Relaxed structures from a DFT study of the Σ83 (735)[11-2] symmetric tilt grain boundary in diamond-cubic Si

They can include metastable forms and reference structures, such as a clean host or a free molecule. Learned potentials proposed many of the starting structures, and made any amorphous part.

One form of the boundary (Si106), relaxed in r2SCAN:
106
Lattice="6.6678 0 0 -1.1113 10.1244 0 0 0 32.0566" pbc="T T T"
Si 5.333 1.906 0.2
Si 4.207 3.97 0.325
Si 1.98 0.087 0.914
Si 0.863 2.152 1.008
Si 4.233 8.375 1.457
Si 4.22 0.325 1.592
Si 0.842 6.509 2.116
Si -0.237 8.602 2.267
Si 4.224 4.715 2.572
Si 3.095 6.778 2.741
Si 0.865 2.873 3.244
Si -0.258 4.925 3.464
Si 4.196 1.053 3.854
Si 3.109 3.15 3.908
Si -0.253 9.317 4.529
Si 6.423 1.28 4.584
Si 3.098 7.518 4.958
Si 1.978 9.578 5.24
Si -0.251 5.646 5.728
Si 5.286 7.683 5.841
Si 3.118 3.928 6.116
Si 1.992 6.003 6.346
Si 6.4 2.016 6.808
Si 5.278 4.063 7.071
Si 1.977 2.329 7.37
Si 3.036 0.257 7.49
Si 5.312 0.385 8.092
Si 4.634 8.164 8.06
Si 2.515 7.113 8.378
Si 1.301 8.905 9.302
Si 2.625 3.213 9.37
Si 4.797 4.22 9.381
Si 2.869 5.455 9.912
Si -0.843 8.354 10.147
Si 5.764 0.241 10.38
Si 2.467 9.968 11.086
Si 2.467 1.907 11.228
Si 5.723 3.733 11.494
Si 0.207 1.731 11.752
Si 2.5 5.485 12.195
Si 5.81 7.421 12.446
Si 3.617 3.451 12.536
Si 0.215 5.346 12.743
Si 2.441 9.184 13.3
Si 3.628 7.154 13.385
Si 0.199 0.903 13.934
Si 0.199 8.947 13.958
Si 4.668 0.623 14.705
Si 3.59 2.704 14.703
Si 0.218 4.583 15.012
Si 1.314 2.497 15.26
Si 3.602 6.411 15.652
Si 4.722 4.351 15.915
Si 0.224 8.218 16.229
Si 1.35 6.154 16.353
Si 3.576 10.038 16.943
Si 4.693 7.972 17.037
Si 1.323 1.75 17.485
Si 1.336 9.8 17.62
Si 4.714 3.615 18.144
Si 5.794 1.522 18.295
Si 1.332 5.409 18.601
Si 2.461 3.347 18.77
Si 4.691 7.252 19.272
Si 5.815 5.2 19.493
Si 2.447 6.974 19.937
Si 1.36 9.072 19.882
Si 5.809 0.808 20.557
Si -0.866 8.844 20.612
Si 2.458 2.606 20.986
Si 3.578 0.547 21.268
Si 5.807 4.479 21.757
Si 0.27 2.441 21.869
Si 2.439 6.196 22.144
Si 3.564 4.121 22.374
Si -0.844 8.109 22.837
Si 0.278 6.061 23.1
Si 3.579 7.796 23.398
Si 2.521 9.867 23.518
Si 0.923 1.961 24.089
Si 0.245 9.739 24.12
Si 3.041 3.011 24.407
Si 4.255 1.22 25.33
Si 0.759 5.904 25.409
Si 2.931 6.911 25.399
Si 2.688 4.669 25.941
Si 6.4 1.77 26.175
Si -0.208 9.883 26.408
Si 3.089 0.157 27.114
Si 3.089 8.218 27.257
Si -0.167 6.392 27.522
Si 5.35 8.393 27.781
Si 3.057 4.639 28.223
Si -0.253 2.703 28.474
Si 1.94 6.674 28.564
Si 5.342 4.778 28.771
Si 3.116 0.941 29.329
Si 1.929 2.97 29.413
Si 5.357 1.178 29.986
Si 5.357 9.221 29.962
Si 1.967 7.421 30.732
Si 0.889 9.502 30.734
Si 5.338 5.541 31.04
Si 4.242 7.628 31.289
Si 1.955 3.713 31.68
Si 0.835 5.773 31.943

One form of the boundary (Si204), relaxed in r2SCAN:
204
Lattice="13.3356 0 0 -1.1113 10.1244 0 0 0 30.6342" pbc="T T T"
Si -0.459 7.338 0.375
Si 6.192 7.358 0.391
Si 5.062 9.422 0.492
Si 11.773 9.419 0.453
Si 9.626 5.564 0.848
Si 8.451 7.608 0.992
Si 2.816 5.49 1.071
Si 1.737 7.588 1.201
Si 6.207 3.693 1.54
Si 12.895 3.674 1.569
Si 5.076 5.745 1.715
Si 11.806 5.743 1.751
Si 9.588 1.903 2.076
Si 8.47 3.985 2.128
Si 2.846 1.873 2.197
Si 1.723 3.937 2.499
Si 12.898 0.033 2.656
Si 6.185 0.054 2.684
Si 5.075 2.125 2.895
Si 11.79 2.101 2.925
Si 8.452 8.366 3.199
Si 8.422 0.297 3.36
Si 1.73 0.26 3.525
Si 1.717 8.288 3.512
Si 10.701 8.52 3.879
Si 5.093 6.476 3.95
Si 11.799 6.451 4.024
Si 4.025 8.559 3.994
Si 8.478 4.77 4.319
Si 7.337 6.844 4.578
Si 1.709 4.639 4.838
Si 0.597 6.728 5.039
Si 5.083 2.881 5.127
Si 11.792 2.814 5.206
Si 10.619 4.851 5.317
Si 3.995 4.937 5.413
Si 8.417 1.09 5.566
Si 7.358 3.182 5.577
Si 1.677 0.911 5.783
Si 10.757 9.237 6.042
Si 0.607 2.992 6.214
Si 4.038 9.373 6.155
Si 10.636 1.109 6.313
Si 3.938 1.232 6.343
Si 7.388 7.834 6.737
Si 6.207 9.81 7.126
Si 0.611 7.512 7.447
Si 9.594 7.745 7.419
Si -0.576 9.568 7.423
Si 7.711 4.334 7.532
Si 9.888 5.389 7.508
Si 2.946 7.803 7.502
Si 4.191 5.817 7.616
Si 6.458 6.225 8.058
Si 10.469 1.008 8.645
Si 3.82 1.202 8.676
Si 0.443 2.923 8.739
Si 10.602 9.183 8.935
Si 1.503 0.851 9.141
Si 3.696 9.27 9.069
Si 8.164 0.759 9.178
Si 7.252 2.917 9.313
Si 10.471 4.744 9.708
Si 3.75 4.778 9.683
Si 11.617 2.701 9.768
Si 4.976 2.792 9.909
Si 0.439 6.616 9.878
Si 1.479 4.502 10.188
Si 7.059 6.409 10.361
Si 8.331 4.448 10.695
Si 11.647 6.335 10.965
Si 10.461 8.348 11.045
Si 3.869 8.361 11.138
Si 4.864 6.243 11.164
Si 1.515 0.089 11.376
Si 1.512 8.126 11.437
Si 8.211 0.041 11.457
Si 8.197 8.084 11.611
Si 11.606 1.943 12.035
Si 4.909 1.959 12.11
Si 4.926 10.022 12.346
Si 11.569 9.981 12.271
Si 1.504 3.756 12.496
Si 2.644 1.687 12.712
Si 9.391 1.634 12.821
Si 8.295 3.717 12.877
Si 11.612 5.584 13.236
Si 12.684 3.506 13.427
Si 4.865 5.536 13.375
Si 6.032 3.5 13.496
Si 1.524 7.394 13.748
Si 2.593 5.296 13.926
Si 8.223 7.382 13.877
Si 9.417 5.354 14.125
Si 4.906 9.246 14.534
Si 11.564 9.245 14.478
Si -0.665 7.172 14.615
Si 6.008 7.165 14.637
Si 2.652 0.942 14.961
Si 9.399 0.929 15.104
Si 2.636 8.978 15.134
Si 9.357 8.957 15.248
Si 6.033 2.766 15.708
Si 12.683 2.787 15.692
Si 0.451 0.706 15.77
Si 7.162 0.702 15.809
Si 2.598 4.561 16.165
Si 3.773 2.516 16.309
Si 9.408 4.635 16.388
Si 10.487 2.536 16.518
Si 6.017 6.431 16.857
Si -0.671 6.451 16.886
Si 7.148 4.38 17.032
Si 0.418 4.382 17.068
Si 3.754 6.14 17.445
Si 2.637 8.222 17.393
Si 9.378 8.251 17.514
Si 10.501 6.187 17.816
Si -0.673 10.091 17.973
Si 6.039 10.071 18.002
Si 0.434 8.024 18.242
Si 7.149 7.999 18.212
Si 3.772 1.758 18.516
Si 3.802 9.828 18.677
Si 10.508 1.836 18.829
Si 10.494 9.864 18.842
Si 1.524 1.604 19.196
Si 8.199 1.565 19.311
Si 7.131 3.648 19.268
Si 0.425 3.674 19.341
Si 3.746 5.355 19.636
Si 4.887 3.28 19.895
Si 10.515 5.485 20.155
Si 11.628 3.396 20.356
Si 7.141 7.243 20.444
Si 0.432 7.31 20.523
Si 1.605 5.273 20.634
Si 8.229 5.188 20.73
Si 4.866 6.942 20.894
Si 3.808 9.034 20.883
Si 10.548 9.213 21.1
Si 1.467 0.887 21.36
Si 8.187 0.751 21.472
Si 11.617 7.133 21.532
Si 1.588 9.015 21.63
Si 8.287 8.892 21.66
Si 4.836 2.29 22.054
Si 6.018 0.314 22.443
Si 12.8 0.557 22.74
Si 2.63 2.38 22.736
Si 9.278 2.321 22.819
Si 11.613 2.612 22.764
Si 2.337 4.735 22.825
Si 4.513 5.791 22.849
Si 8.034 4.307 22.933
Si 5.766 3.9 23.375
Si 8.405 8.923 23.993
Si 1.755 9.116 23.962
Si 11.781 7.201 24.057
Si 1.622 0.942 24.252
Si 8.528 0.855 24.386
Si 10.721 9.274 24.458
Si 4.061 9.365 24.496
Si 4.972 7.207 24.63
Si 8.474 5.346 25
Si 1.754 5.381 25.025
Si 0.608 7.424 25.085
Si 11.786 3.508 25.196
Si 7.249 7.332 25.226
Si 10.746 5.622 25.505
Si 5.165 3.715 25.679
Si 3.893 5.677 26.012
Si 0.577 3.79 26.282
Si 1.763 1.777 26.362
Si 8.356 1.763 26.455
Si 7.36 3.882 26.481
Si 10.709 10.035 26.693
Si 10.712 1.998 26.754
Si 4.013 10.084 26.774
Si 4.027 2.041 26.928
Si 0.619 8.181 27.353
Si 7.315 8.165 27.427
Si 0.655 0.143 27.588
Si 7.298 0.102 27.664
Si 10.721 6.368 27.813
Si 9.58 8.438 28.029
Si 2.834 8.49 28.138
Si 3.929 6.407 28.194
Si 0.613 4.541 28.553
Si 7.36 4.588 28.692
Si -0.459 6.619 28.744
Si 6.193 6.624 28.813
Si 10.7 2.731 29.065
Si 4.002 2.743 29.195
Si 9.632 4.828 29.243
Si 2.807 4.77 29.442
Si 0.66 0.879 29.795
Si 7.319 0.879 29.851
Si 12.889 2.952 29.932
Si 6.216 2.96 29.955
Si 9.572 9.182 30.278
Si 2.825 9.195 30.421
Si 9.588 1.146 30.451
Si 2.867 1.167 30.565

One form of the boundary (Si200), relaxed in r2SCAN:
200
Lattice="13.3356 0 0 -1.1113 10.1244 0 0 0 30.1209" pbc="T T T"
Si 2.833 2.705 0.029
Si 10.562 0.586 0.219
Si 9.462 2.668 0.279
Si 6.172 8.939 0.487
Si -0.537 8.928 0.617
Si 6.183 0.866 0.759
Si 12.832 0.912 0.768
Si 2.846 7.089 1.006
Si 1.741 9.184 1.098
Si 9.475 7.09 1.306
Si 8.304 9.127 1.522
Si 5.086 7.278 1.717
Si 6.204 5.21 1.752
Si -0.517 5.293 1.824
Si 11.686 7.357 2.023
Si 2.836 3.459 2.252
Si 1.738 5.533 2.413
Si 9.479 3.382 2.565
Si 8.417 5.475 2.643
Si 12.834 1.669 3.029
Si 5.056 3.633 2.999
Si 6.175 1.577 3.051
Si 11.721 3.751 3.282
Si 1.728 9.956 3.274
Si 1.762 1.924 3.66
Si 8.297 9.839 3.8
Si 5.105 8.002 3.906
Si 8.357 1.809 3.99
Si 3.88 9.995 4.181
Si 11.667 8.113 4.273
Si 11.672 0.071 4.356
Si 1.759 6.33 4.618
Si 0.623 8.391 4.573
Si 8.49 6.22 4.908
Si 7.17 8.151 5.07
Si 5.179 4.389 5.153
Si 4.013 6.448 5.227
Si 11.782 4.574 5.589
Si 1.836 2.806 5.881
Si 10.666 6.648 5.886
Si 7.324 4.599 6.121
Si 0.729 4.881 6.156
Si 8.464 2.563 6.293
Si 3.253 9.778 6.442
Si 11.709 0.9 6.552
Si 4.059 3.035 6.647
Si 0.888 9.454 6.576
Si 0.666 1.198 7.048
Si 10.695 2.989 6.976
Si 4.187 7.799 7.109
Si 6.486 7.871 7.389
Si 5.204 1.276 7.81
Si 6.528 5.557 8.086
Si 7.533 1.473 8.246
Si 10.975 7.684 8.241
Si 0.027 8.107 8.245
Si 4.311 4.605 8.273
Si 0.98 5.992 8.283
Si 9.744 9.687 8.322
Si 3.189 6.552 8.736
Si 7.399 9.477 8.834
Si 0.604 1.379 9.382
Si 10.579 3.095 9.437
Si 4.117 0.87 9.845
Si 0.897 9.694 9.796
Si 11.693 1.063 9.929
Si 8.284 2.879 10.099
Si 3.82 3.219 10.078
Si 7.172 4.965 10.252
Si 0.473 5.104 10.389
Si 1.586 3.099 10.605
Si 10.576 6.843 10.562
Si 11.572 4.738 10.872
Si 3.786 6.704 11.009
Si 7.172 8.714 11.16
Si 5.046 4.726 11.318
Si 8.337 6.651 11.392
Si 0.591 8.677 11.822
Si 1.611 6.569 11.86
Si 4.896 0.334 12.004
Si 11.623 0.316 12.128
Si 4.967 8.433 12.09
Si 11.625 8.359 12.141
Si 8.269 2.159 12.418
Si 9.343 0.073 12.665
Si 1.637 2.215 12.781
Si 2.787 0.167 13.075
Si 11.614 4.005 13.164
Si 6.072 1.912 13.297
Si 12.745 1.935 13.443
Si 4.989 3.988 13.462
Si 8.299 5.884 13.684
Si 9.365 3.771 13.805
Si 1.624 5.827 14.056
Si 2.751 3.768 14.15
Si 11.625 7.639 14.408
Si 4.951 7.705 14.404
Si 12.708 5.554 14.628
Si 6.098 5.663 14.602
Si 8.219 9.46 14.906
Si 9.392 7.419 15.089
Si 2.762 7.457 15.34
Si 1.662 9.538 15.279
Si 6.052 1.185 15.548
Si 12.761 1.196 15.677
Si -0.607 9.212 15.828
Si 6.041 9.258 15.82
Si 9.378 3.035 16.067
Si 10.483 0.94 16.158
Si 2.75 3.035 16.366
Si 3.92 0.998 16.582
Si 7.139 2.846 16.777
Si 6.02 4.914 16.812
Si 12.741 4.832 16.884
Si 0.538 2.767 17.083
Si 9.389 6.665 17.312
Si 10.487 4.591 17.474
Si 2.745 6.742 17.626
Si 3.807 4.65 17.703
Si 7.169 6.491 18.059
Si -0.609 8.455 18.09
Si 6.049 8.547 18.112
Si 10.496 0.169 18.335
Si 0.504 6.373 18.342
Si 10.462 8.201 18.721
Si 3.927 0.286 18.861
Si 7.12 2.123 18.967
Si 3.868 8.316 19.05
Si 8.345 0.13 19.241
Si 0.557 2.012 19.334
Si 0.552 10.053 19.417
Si 11.602 1.733 19.634
Si 10.466 3.795 19.678
Si 3.734 3.904 19.968
Si 5.054 1.974 20.13
Si 7.046 5.735 20.213
Si 8.211 3.677 20.288
Si 0.442 5.55 20.649
Si 1.558 3.477 20.946
Si 10.388 7.318 20.942
Si 11.495 5.243 21.217
Si 4.901 5.526 21.181
Si 3.761 7.561 21.353
Si 8.972 0.346 21.502
Si 11.336 0.671 21.636
Si 0.515 9.225 21.613
Si 8.165 7.089 21.708
Si 1.529 7.135 22.036
Si 11.558 8.926 22.109
Si 8.038 2.326 22.169
Si 5.739 2.253 22.449
Si 7.021 8.849 22.871
Si 5.697 4.567 23.146
Si 12.198 2.018 23.305
Si 1.249 2.44 23.301
Si 11.244 4.132 23.343
Si 7.913 5.519 23.334
Si 4.691 8.651 23.306
Si 2.48 0.437 23.383
Si 9.035 3.572 23.796
Si 4.825 0.648 23.895
Si 11.62 8.746 24.443
Si 1.646 7.03 24.497
Si 11.328 0.43 24.856
Si 8.108 9.254 24.905
Si 0.531 9.062 24.989
Si 8.405 6.906 25.138
Si 3.94 7.245 25.159
Si 5.053 5.159 25.312
Si 11.751 5.021 25.449
Si 1.649 3.281 25.623
Si 10.639 7.025 25.665
Si 0.653 5.386 25.932
Si 8.438 3.42 26.07
Si 5.052 1.411 26.221
Si 7.179 5.399 26.379
Si 3.887 3.473 26.453
Si 11.634 1.448 26.882
Si 10.614 3.555 26.921
Si 7.329 9.791 27.064
Si 7.258 1.691 27.151
Si 0.599 1.766 27.202
Si 0.601 9.808 27.189
Si 3.955 7.966 27.479
Si 2.881 10.051 27.725
Si 10.587 7.909 27.841
Si 9.438 9.957 28.135
Si 0.611 6.119 28.224
Si 6.152 8.212 28.358
Si 7.235 6.137 28.522
Si -0.521 8.19 28.504
Si 3.925 4.24 28.745
Si 2.859 6.354 28.866
Si 10.601 4.298 29.117
Si 9.474 6.357 29.211
Si 7.274 2.42 29.464
Si 0.599 2.486 29.468
Si 6.127 4.462 29.662
Si -0.484 4.571 29.688
Si 4.005 0.664 29.967

One form of the boundary (Si200), relaxed in r2SCAN:
200
Lattice="13.3356 0 0 -1.1113 10.1244 0 0 0 29.9779" pbc="T T T"
Si -0.316 7.332 0.379
Si 6.356 7.4 0.413
Si 11.924 9.43 0.387
Si 5.229 9.475 0.433
Si 9.781 5.597 0.853
Si 8.622 7.64 1.015
Si 2.956 5.505 1.063
Si 1.886 7.602 1.185
Si 6.326 3.72 1.477
Si -0.32 3.68 1.56
Si 5.219 5.787 1.706
Si 11.952 5.764 1.779
Si 9.709 1.919 2.024
Si 2.983 1.906 2.118
Si 8.594 4.001 2.059
Si 1.847 3.95 2.453
Si 13.008 0.021 2.64
Si 6.326 0.08 2.679
Si 5.204 2.156 2.835
Si 11.899 2.096 2.897
Si 8.636 8.399 3.219
Si 8.578 0.315 3.314
Si 1.873 0.269 3.389
Si 1.878 8.311 3.475
Si 5.252 6.541 3.938
Si 10.857 8.537 4.024
Si 11.961 6.473 4.056
Si 4.148 8.605 4.077
Si 8.617 4.795 4.234
Si 7.515 6.877 4.579
Si 1.839 4.672 4.751
Si 5.224 2.952 5.047
Si 0.796 6.77 5.013
Si 11.888 2.8 5.178
Si 10.738 4.858 5.267
Si 4.101 5.002 5.319
Si 7.508 3.179 5.446
Si 8.602 1.105 5.498
Si 1.851 1.006 5.586
Si 0.711 3.031 6.091
Si 4.082 1.288 6.223
Si 10.894 9.247 6.254
Si 4.175 9.422 6.301
Si 10.776 1.112 6.378
Si 7.572 7.865 6.749
Si 6.377 9.847 6.996
Si -0.245 9.614 7.085
Si 7.738 4.369 7.366
Si 9.897 5.412 7.401
Si 0.885 7.576 7.392
Si 4.208 5.899 7.497
Si 9.734 7.777 7.697
Si 6.468 6.225 7.884
Si 3.186 8.001 7.903
Si 3.679 1.299 8.469
Si 0.4 2.936 8.539
Si 10.504 0.864 8.688
Si 1.433 0.85 8.927
Si 8.186 0.811 8.993
Si 7.219 2.924 9.093
Si 3.684 4.718 9.429
Si 11.58 2.691 9.579
Si 10.395 4.701 9.553
Si 0.313 6.612 9.633
Si 4.951 2.749 9.689
Si 1.408 4.519 9.941
Si 10.129 8.538 10.045
Si 6.932 6.377 10.167
Si 3.595 8.315 10.331
Si 8.237 4.442 10.502
Si 11.458 6.471 10.595
Si 4.708 6.256 10.866
Si 1.384 0.041 11.108
Si 1.397 8.092 11.141
Si 8.051 0.032 11.183
Si 8.1 8.119 11.207
Si 11.36 9.908 11.733
Si 4.781 1.906 11.838
Si 11.495 1.927 11.796
Si 4.698 9.914 11.783
Si 1.377 3.743 12.207
Si 2.504 1.672 12.405
Si 9.254 1.608 12.537
Si 8.159 3.68 12.646
Si 11.465 5.64 12.87
Si 12.549 3.539 13.119
Si 4.714 5.52 13.06
Si 5.882 3.471 13.205
Si 1.396 7.371 13.418
Si 8.135 7.386 13.473
Si 2.453 5.276 13.626
Si 9.296 5.357 13.805
Si 11.405 9.208 14.02
Si 4.737 9.188 14.051
Si 5.907 7.15 14.244
Si 12.545 7.166 14.281
Si 2.516 0.918 14.63
Si 9.254 0.9 14.788
Si 2.506 8.955 14.771
Si 9.228 8.938 14.867
Si 6.995 0.65 15.422
Si 0.3 0.694 15.376
Si 5.868 2.724 15.402
Si 12.541 2.793 15.367
Si 2.443 4.528 15.842
Si 3.602 2.484 16.004
Si 9.269 4.62 16.051
Si 10.338 2.522 16.174
Si 5.899 6.405 16.466
Si 12.544 6.444 16.549
Si 7.005 4.337 16.695
Si 0.272 4.36 16.768
Si 3.631 6.124 17.048
Si 2.516 8.206 17.013
Si 9.241 8.218 17.107
Si 10.378 6.174 17.442
Si -0.784 10.104 17.629
Si 5.898 10.045 17.668
Si 7.02 7.968 17.824
Si 0.326 8.029 17.886
Si 3.589 1.725 18.208
Si 3.647 9.81 18.303
Si 10.351 9.856 18.378
Si 10.347 1.814 18.464
Si 6.973 3.583 18.926
Si 1.367 1.587 19.013
Si 0.263 3.652 19.045
Si 8.076 1.519 19.066
Si 3.607 5.329 19.223
Si 4.709 3.247 19.568
Si 10.386 5.453 19.74
Si 11.428 3.354 20.002
Si 7 7.172 20.036
Si 0.336 7.324 20.167
Si 8.123 5.122 20.308
Si 1.486 5.267 20.256
Si 4.717 6.945 20.435
Si 3.622 9.019 20.487
Si 10.373 9.118 20.575
Si 11.513 7.093 21.08
Si 1.33 0.877 21.243
Si 8.142 8.837 21.212
Si 8.049 0.703 21.29
Si 1.449 9.013 21.367
Si 4.652 2.259 21.738
Si 5.847 0.277 21.985
Si 12.47 0.511 22.074
Si 11.34 2.549 22.381
Si 2.327 4.713 22.39
Si 4.486 5.755 22.355
Si 8.016 4.226 22.486
Si 2.49 2.348 22.686
Si 9.038 2.124 22.892
Si 5.757 3.9 22.873
Si 11.825 7.189 23.528
Si 8.545 8.826 23.458
Si 1.72 9.261 23.677
Si 10.791 9.275 23.916
Si 4.038 9.313 23.982
Si 5.005 7.2 24.082
Si 8.54 5.406 24.418
Si 1.829 5.423 24.542
Si 11.912 3.513 24.622
Si 0.645 7.433 24.568
Si 7.273 7.376 24.678
Si 10.816 5.605 24.93
Si 2.095 1.587 25.034
Si 5.293 3.747 25.156
Si 8.629 1.809 25.32
Si 3.988 5.682 25.491
Si 0.766 3.654 25.584
Si 7.516 3.868 25.855
Si 10.827 2.032 26.13
Si 10.841 10.083 26.097
Si 4.124 2.006 26.196
Si 4.173 10.093 26.172
Si 0.865 0.217 26.722
Si 7.526 0.211 26.772
Si 0.729 8.197 26.784
Si 7.443 8.219 26.827
Si 10.847 6.381 27.196
Si 9.72 8.452 27.394
Si 2.97 8.516 27.526
Si 4.065 6.445 27.635
Si 0.759 4.484 27.859
Si 7.511 4.605 28.048
Si -0.324 6.585 28.108
Si 6.342 6.654 28.194
Si 10.828 2.753 28.407
Si 4.09 2.738 28.462
Si 9.771 4.848 28.615
Si 2.928 4.768 28.794
Si 0.819 0.917 29.009
Si 7.487 0.936 29.04
Si 6.318 2.975 29.233
Si -0.321 2.959 29.27
Si 9.708 9.206 29.619
Si 9.719 1.17 29.76
Si 2.97 9.224 29.777
Si 2.996 1.187 29.856

One form of the boundary (Si104), relaxed in r2SCAN:
104
Lattice="6.6678 0 0 -1.1113 10.1244 0 0 0 31.1483" pbc="T T T"
Si 2.575 9.003 0.285
Si 2.639 0.98 0.433
Si -0.773 7.19 0.806
Si 4.806 9.273 1.013
Si 2.582 5.348 1.454
Si 1.431 7.408 1.596
Si 5.985 3.535 2.095
Si 4.81 5.579 2.15
Si 2.668 1.719 2.659
Si 1.526 3.757 2.894
Si 4.821 10.024 3.235
Si 4.875 1.996 3.498
Si 1.41 8.133 3.835
Si 1.506 0.154 3.937
Si 4.79 6.292 4.379
Si 3.659 8.362 4.421
Si 1.512 4.436 5.212
Si 0.34 6.463 5.16
Si 4.896 2.778 5.793
Si 3.732 4.819 5.904
Si 1.502 0.92 6.148
Si 3.561 9.249 6.532
Si 0.425 2.936 6.764
Si 3.689 1.157 6.961
Si -0.859 9.307 7.016
Si -0.413 6.987 7.283
Si 4.233 5.892 7.984
Si 3.01 7.852 8.292
Si 0.86 7.59 9.1
Si -0.411 9.521 9.241
Si 4.008 1.171 9.312
Si 0.684 3.095 9.465
Si 4.033 9.282 9.799
Si 1.829 1.152 10.141
Si 4.111 4.943 10.23
Si 5.195 2.86 10.43
Si 1.867 4.602 10.976
Si 0.756 6.638 11.175
Si 5.156 6.431 11.784
Si 4.012 8.488 11.921
Si 1.823 0.289 12.338
Si 1.77 8.287 12.511
Si 5.187 2.11 12.743
Si 6.271 0.036 13.077
Si 1.867 3.888 13.309
Si 2.996 1.855 13.616
Si 5.166 5.705 14.027
Si -0.347 3.655 14.119
Si 2.939 5.482 14.746
Si 1.785 7.548 14.712
Si 5.153 9.407 15.291
Si -0.439 7.311 15.419
Si 2.982 1.122 15.86
Si 2.918 9.145 16.007
Si 6.33 2.934 16.38
Si 0.75 0.851 16.587
Si 2.975 4.777 17.028
Si 4.125 2.716 17.17
Si 0.747 4.546 17.724
Si -0.429 6.589 17.669
Si 2.889 8.405 18.233
Si 4.03 6.367 18.468
Si 0.736 0.1 18.81
Si 0.682 8.129 19.072
Si 4.147 1.992 19.409
Si 4.051 9.97 19.511
Si 1.897 1.762 19.995
Si 0.767 3.833 19.954
Si 5.216 3.662 20.734
Si 4.045 5.688 20.786
Si 0.661 7.346 21.367
Si 1.825 5.305 21.478
Si 4.054 9.205 21.722
Si 1.996 0.876 22.106
Si 5.132 7.188 22.338
Si 1.867 8.967 22.536
Si 6.415 0.818 22.59
Si 5.969 3.137 22.857
Si 1.323 4.233 23.559
Si 2.546 2.273 23.867
Si 4.696 2.535 24.674
Si 5.967 0.603 24.815
Si 1.549 8.953 24.887
Si 4.872 7.029 25.04
Si 1.524 0.842 25.374
Si 3.728 8.973 25.715
Si 1.446 5.181 25.804
Si 0.361 7.264 26.004
Si 3.689 5.522 26.55
Si 4.8 3.486 26.749
Si 0.401 3.694 27.358
Si 1.545 1.636 27.495
Si 3.734 9.835 27.912
Si 3.786 1.837 28.085
Si 0.369 8.014 28.317
Si -0.715 10.088 28.651
Si 3.69 6.237 28.883
Si 2.561 8.27 29.19
Si 0.39 4.419 29.601
Si 5.903 6.469 29.693
Si 3.772 2.576 30.286
Si 2.617 4.643 30.32
Si 0.403 0.718 30.865
Si 5.996 2.814 30.993

One form of the boundary (Si102), relaxed in r2SCAN:
102
Lattice="6.6678 0 0 -1.1113 10.1244 0 0 0 30.6121" pbc="T T T"
Si -0.785 8.901 0.38
Si 5.916 0.867 0.614
Si 2.532 7.09 0.899
Si 1.451 9.174 1.099
Si 5.858 5.236 1.535
Si 4.736 7.316 1.694
Si 2.598 3.402 2.135
Si 1.433 5.433 2.159
Si 5.914 1.605 2.895
Si 4.786 3.678 2.997
Si 1.457 9.914 3.319
Si 1.512 1.888 3.57
Si 4.706 8.062 3.934
Si 4.74 0.014 4.235
Si 1.427 6.143 4.349
Si 0.317 8.209 4.43
Si 3.577 6.455 5.229
Si 4.806 4.427 5.298
Si 1.636 2.682 5.83
Si 0.394 4.704 5.916
Si 4.895 0.745 6.531
Si 0.646 8.906 6.57
Si 3.849 2.891 6.828
Si 0.607 0.923 6.922
Si 2.524 7.221 7.172
Si 0.806 5.811 7.977
Si -0.425 7.768 8.212
Si 2.987 9.853 8.585
Si 4.024 7.803 8.815
Si 0.712 1.224 9.233
Si 4.056 3.202 9.386
Si 0.792 9.355 9.486
Si 5.17 1.223 9.982
Si 0.795 4.957 10.179
Si 1.912 2.901 10.338
Si 5.189 4.778 10.825
Si 4.066 6.854 10.938
Si 1.861 6.512 11.641
Si 0.808 8.603 11.653
Si 5.186 0.381 12.168
Si 5.207 8.427 12.287
Si 1.892 2.188 12.614
Si 2.979 0.121 12.915
Si 5.214 4.03 13.149
Si 6.347 1.973 13.43
Si 1.882 5.809 13.868
Si 3.015 3.753 13.964
Si 5.206 7.685 14.529
Si -0.342 5.602 14.576
Si 1.847 9.505 15.119
Si 2.958 7.438 15.205
Si 6.341 1.224 15.686
Si -0.359 9.257 15.92
Si 3.024 3.034 16.205
Si 4.105 0.95 16.405
Si -0.301 4.888 16.841
Si 0.821 2.808 17
Si 2.958 6.722 17.441
Si 4.124 4.692 17.465
Si -0.357 8.52 18.202
Si 0.77 6.446 18.303
Si 4.1 0.21 18.625
Si 4.044 8.236 18.877
Si 0.851 2.063 19.24
Si 0.816 10.11 19.541
Si 5.24 1.915 19.736
Si 4.129 3.981 19.655
Si 1.98 3.669 20.535
Si 0.751 5.697 20.604
Si 3.921 7.442 21.136
Si 5.163 5.42 21.222
Si 0.662 9.38 21.837
Si 4.91 1.218 21.876
Si 1.708 7.234 22.134
Si 4.949 9.202 22.228
Si 3.033 2.903 22.478
Si 4.75 4.313 23.283
Si 5.982 2.357 23.518
Si 2.569 0.271 23.891
Si 1.533 2.322 24.121
Si 4.845 8.9 24.539
Si 1.5 6.922 24.692
Si 4.765 0.769 24.792
Si 0.386 8.901 25.288
Si 4.761 5.168 25.485
Si 3.645 7.223 25.644
Si 0.368 5.346 26.131
Si 1.49 3.271 26.244
Si 3.696 3.613 26.947
Si 4.749 1.521 26.959
Si 0.37 9.744 27.474
Si 0.349 1.697 27.593
Si 3.665 7.936 27.92
Si 2.578 10.003 28.221
Si 0.343 6.094 28.455
Si -0.791 8.151 28.736
Si 3.674 4.315 29.174
Si 2.542 6.371 29.27
Si 0.351 2.439 29.835
Si 5.899 4.523 29.882
Si 3.709 0.619 30.425
Si 2.598 2.687 30.511
